Relaxed surfaces of SrSi (Pnma)

Miller indices refer to the conventional cell with roughly a = 8.8 Å, b = 4.0 Å, c = 6.2 Å. A slab's termination, or an adsorbate's site, needn't be the most stable one. Unless it was free, the lattice is the bulk crystal's, which may come from another functional.

A (101) slab (8 Si and 8 Sr atoms), relaxed in RPBE:
16
Lattice="4.0813 0 0 0 10.9398 0 0 0 24.8996" pbc="T T F"
Sr 1.02 7.262 7.79
Sr 1.02 2.509 8.771
Si 3.061 5.133 9.119
Si 1.02 10.14 9.56
Si 3.061 0.428 10.245
Si 1.02 5.391 10.555
Sr 3.061 8.009 10.967
Sr 3.061 3.299 12.052
Sr 1.02 10.832 12.848
Sr 1.02 6.122 13.933
Si 3.061 8.74 14.344
Si 1.02 2.763 14.654
Si 3.061 3.991 15.34
Si 1.02 8.998 15.781
Sr 3.061 0.682 16.128
Sr 3.061 6.869 17.109

A (101) slab with N added as an adsorbate (1 N, 16 Si and 16 Sr atoms), relaxed in RPBE with the first 18 atoms held:
33
Lattice="8.1626 0 0 0 10.9398 0 0 0 24.8996" pbc="T T F"
Sr 1.02 7.262 6.54
Sr 5.102 7.262 6.54
Sr 1.02 2.509 7.521
Sr 5.102 2.509 7.521
Si 3.061 5.133 7.869
Si 7.142 5.133 7.869
Si 1.02 10.14 8.31
Si 5.102 10.14 8.31
Si 3.061 0.428 8.995
Si 7.142 0.428 8.995
Si 1.02 5.391 9.305
Si 5.102 5.391 9.305
Sr 3.061 8.009 9.717
Sr 7.142 8.009 9.717
Sr 3.061 3.299 10.802
Sr 7.142 3.299 10.802
Sr 1.02 10.832 11.598
Sr 5.102 10.832 11.598
Sr 1.02 6.12 12.65
Sr 5.102 6.152 12.918
Si 3.023 8.757 13.013
Si 7.18 8.757 13.012
Si 1.02 2.72 13.34
Si 5.102 2.755 13.386
Si 3.025 3.917 14.127
Si 7.179 3.917 14.127
Si 1.02 8.994 14.492
Si 5.102 8.968 14.519
Sr 3.056 0.653 14.886
Sr 7.147 0.653 14.886
N 5.101 7.511 15.486
Sr 2.974 6.756 15.919
Sr 7.229 6.756 15.919

A (101) slab with N added as an adsorbate (1 N, 16 Si and 16 Sr atoms), relaxed in RPBE with the first 18 atoms held:
33
Lattice="8.1626 0 0 0 10.9398 0 0 0 24.8996" pbc="T T F"
Sr 1.02 7.262 6.54
Sr 5.102 7.262 6.54
Sr 1.02 2.509 7.521
Sr 5.102 2.509 7.521
Si 3.061 5.133 7.869
Si 7.142 5.133 7.869
Si 1.02 10.14 8.31
Si 5.102 10.14 8.31
Si 3.061 0.428 8.995
Si 7.142 0.428 8.995
Si 1.02 5.391 9.305
Si 5.102 5.391 9.305
Sr 3.061 8.009 9.717
Sr 7.142 8.009 9.717
Sr 3.061 3.299 10.802
Sr 7.142 3.299 10.802
Sr 1.02 10.832 11.598
Sr 5.102 10.832 11.598
Sr 5.102 6.12 12.643
Sr 1.02 6.126 12.725
Si 3.09 8.702 13.007
Si 7.113 8.702 13.007
Si 1.02 2.808 13.364
Si 5.102 2.764 13.393
Si 3.072 3.981 14.092
Si 7.132 3.981 14.092
Si 1.02 8.878 14.483
Si 5.102 8.927 14.471
Sr 2.986 0.588 14.979
Sr 7.218 0.588 14.979
N 1.02 10.234 15.521
Sr 3.09 6.846 15.846
Sr 7.113 6.846 15.846
